Relaxed structures: Im-3m Nb(100) on P21/c ZrO2(110)

7 cells of Nb(100) on 2 of ZrO2(110), with [02-1] along [1-10]; the film is strained by +2.9% and −1.0% in the plane and −1.1% along its normal. The learned potential PET-MAD placed the film on the substrate, for up to three pairs of terminations. DFT then relaxed up to 6 Å on each side of the interface, with the rest of the substrate held and the rest of the film rigid, and the same atoms of each slab alone.

The interface (Nb49O80Zr40), relaxed in r2SCAN+rVV10:
169
Lattice="-0.8306 7.2795 0 -10.6364 0 0 0 0 43.2" pbc="T T F"
O -7.856 4.173 7.56
O -2.538 4.173 7.56
O -10.375 4.269 7.615
O -5.057 4.269 7.615
O -7.554 7.166 7.69
O -2.236 7.166 7.69
O -9.332 0.494 7.896
O -4.014 0.494 7.896
Zr -9.202 2.585 7.934
Zr -3.884 2.585 7.934
Zr -9.099 5.926 8.061
Zr -3.781 5.926 8.061
O -10.879 2.266 9.055
O -5.561 2.266 9.055
Zr -6.532 4.085 9.188
Zr -1.214 4.085 9.188
Zr -5.697 0.221 9.341
Zr -0.379 0.221 9.341
O -8.201 2.708 9.584
O -2.883 2.708 9.584
O -10.58 5.817 9.651
O -5.261 5.817 9.651
O -7.942 5.721 9.767
O -2.624 5.721 9.767
O -6.898 0.65 11.115
O -1.58 0.65 11.115
O -9.55 0.74 11.196
O -4.232 0.74 11.196
O -6.539 3.644 11.285
O -1.221 3.644 11.285
Zr -9.193 6.253 11.426
Zr -3.875 6.253 11.426
Zr -8.265 2.401 11.63
Zr -2.947 2.401 11.63
O -9.199 4.216 11.869
O -3.881 4.216 11.869
O -10.942 5.966 12.598
O -5.623 5.966 12.598
Zr -5.677 0.512 12.907
Zr -0.359 0.512 12.907
Zr -10.941 3.964 13.1
Zr -5.623 3.964 13.1
O -8.283 6.591 13.206
O -2.964 6.591 13.206
O -9.709 2.185 13.314
O -4.391 2.185 13.314
O -7.05 2.24 13.367
O -1.732 2.24 13.367
O -6.909 4.419 14.761
O -1.591 4.419 14.761
O -9.568 4.474 14.814
O -4.25 4.474 14.814
O -5.676 0.068 14.922
O -0.358 0.068 14.922
Zr -8.336 2.695 15.028
Zr -3.018 2.695 15.028
Zr -8.282 6.147 15.221
Zr -2.963 6.147 15.221
O -8.335 0.693 15.53
O -3.017 0.693 15.53
O -10.111 2.43 16.236
O -4.793 2.43 16.236
Zr -10.995 4.255 16.545
Zr -5.677 4.255 16.545
Zr -10.11 0.428 16.738
Zr -4.792 0.428 16.738
O -7.452 3.055 16.844
O -2.134 3.055 16.844
O -9.709 5.928 16.953
O -4.391 5.928 16.953
O -7.05 5.983 17.006
O -1.732 5.983 17.006
O -6.079 0.883 18.399
O -0.76 0.883 18.399
O -8.738 0.938 18.452
O -3.419 0.938 18.452
O -10.995 3.811 18.561
O -5.676 3.811 18.561
Zr -8.336 6.438 18.667
Zr -3.018 6.438 18.667
Zr -7.451 2.611 18.859
Zr -2.133 2.611 18.859
O -8.335 4.436 19.168
O -3.017 4.436 19.168
O -10.128 6.164 19.831
O -4.818 6.173 19.874
Zr -10.155 0.718 20.171
Zr -4.868 0.713 20.205
Zr -10.086 4.164 20.346
Zr -4.797 4.173 20.374
O -7.507 6.845 20.532
O -2.147 6.813 20.468
O -8.851 2.377 20.591
O -3.57 2.391 20.61
O -0.886 2.455 20.635
O -6.219 2.464 20.657
O -8.701 4.687 22.02
O -0.792 4.66 21.955
O -6.087 4.634 22.065
O -3.423 4.676 22.055
O -10.14 0.238 22.165
O -4.881 0.305 22.225
Zr -7.486 2.911 22.346
Zr -2.162 2.949 22.28
Zr -2.084 6.384 22.476
Zr -7.469 6.39 22.588
O -2.159 0.955 22.717
O -7.445 0.942 23.01
O -9.278 2.608 23.429
Zr -10.154 4.398 23.641
O -3.871 2.766 23.794
Zr -4.826 4.616 23.769
Zr -9.338 0.593 24.043
Zr -3.834 0.668 23.966
O -1.172 3.165 24.058
O -3.476 6.167 24.118
O -8.97 6.059 24.173
O -6.747 3.415 24.27
O -0.876 6.143 24.333
O -6.175 6.219 24.384
Nb -7.435 1.885 25.859
Nb -0.856 2.558 25.991
Nb -2.34 6.472 25.958
Nb -3.883 3.021 26.093
Nb -6.9 4.63 26.053
Nb -10.048 5.799 26.128
Nb -5.193 0.085 26.307
Nb -10.155 0.551 27.542
Nb -2.768 1.288 27.614
Nb -9.099 3.616 27.552
Nb -1.629 4.527 27.66
Nb -4.698 5.463 27.69
Nb -5.927 2.517 27.804
Nb -7.928 6.703 27.824
Nb -0.57 2.491 29.21
Nb -8.098 1.533 29.298
Nb -3.724 3.506 29.346
Nb -10.07 5.663 29.304
Nb -2.563 6.639 29.26
Nb -4.888 0.391 29.388
Nb -6.933 4.604 29.362
Nb -10.228 0.435 30.924
Nb -2.749 1.475 30.924
Nb -5.907 2.515 30.924
Nb -9.065 3.555 30.924
Nb -1.586 4.595 30.924
Nb -4.744 5.635 30.924
Nb -7.901 6.675 30.924
Nb -4.909 0.436 32.571
Nb -8.066 1.476 32.571
Nb -0.588 2.516 32.571
Nb -3.745 3.556 32.571
Nb -6.903 4.596 32.571
Nb -10.06 5.636 32.571
Nb -2.582 6.676 32.571
Nb -10.229 0.432 34.221
Nb -2.751 1.472 34.221
Nb -5.908 2.512 34.221
Nb -9.066 3.552 34.221
Nb -1.587 4.592 34.221
Nb -4.745 5.632 34.221
Nb -7.902 6.672 34.221
Nb -4.913 0.427 35.663
Nb -8.071 1.467 35.663
Nb -0.592 2.507 35.663
Nb -3.749 3.547 35.663
Nb -6.907 4.587 35.663
Nb -10.065 5.627 35.663
Nb -2.586 6.667 35.663

The strained slab of Im-3m Nb(100) alone (Nb49), relaxed in r2SCAN+rVV10:
49
Lattice="-0.8306 7.2795 0 -10.6364 0 0 0 0 23.04" pbc="T T F"
Nb -4.89 0.397 6.823
Nb -8.047 1.438 6.824
Nb -0.567 2.477 6.822
Nb -3.725 3.516 6.823
Nb -6.882 4.556 6.822
Nb -10.043 5.598 6.822
Nb -2.562 6.636 6.822
Nb -10.207 0.405 8.242
Nb -2.728 1.445 8.241
Nb -5.885 2.485 8.243
Nb -9.043 3.525 8.241
Nb -1.564 4.565 8.241
Nb -4.722 5.604 8.242
Nb -7.88 6.644 8.241
Nb -4.887 0.41 9.875
Nb -8.046 1.45 9.877
Nb -0.566 2.49 9.875
Nb -3.723 3.53 9.875
Nb -6.882 4.57 9.875
Nb -10.039 5.61 9.875
Nb -2.561 6.65 9.875
Nb -10.202 0.414 11.517
Nb -2.724 1.454 11.517
Nb -5.881 2.494 11.517
Nb -9.039 3.534 11.517
Nb -1.56 4.574 11.517
Nb -4.718 5.614 11.517
Nb -7.875 6.654 11.517
Nb -4.883 0.415 13.165
Nb -8.04 1.455 13.165
Nb -0.562 2.495 13.165
Nb -3.719 3.535 13.165
Nb -6.877 4.575 13.165
Nb -10.035 5.615 13.165
Nb -2.556 6.655 13.165
Nb -10.204 0.411 14.815
Nb -2.725 1.451 14.815
Nb -5.882 2.491 14.815
Nb -9.04 3.531 14.815
Nb -1.561 4.571 14.815
Nb -4.719 5.611 14.815
Nb -7.877 6.651 14.815
Nb -4.887 0.406 16.257
Nb -8.045 1.446 16.257
Nb -0.566 2.486 16.257
Nb -3.724 3.526 16.257
Nb -6.881 4.566 16.257
Nb -10.039 5.606 16.257
Nb -2.56 6.646 16.257
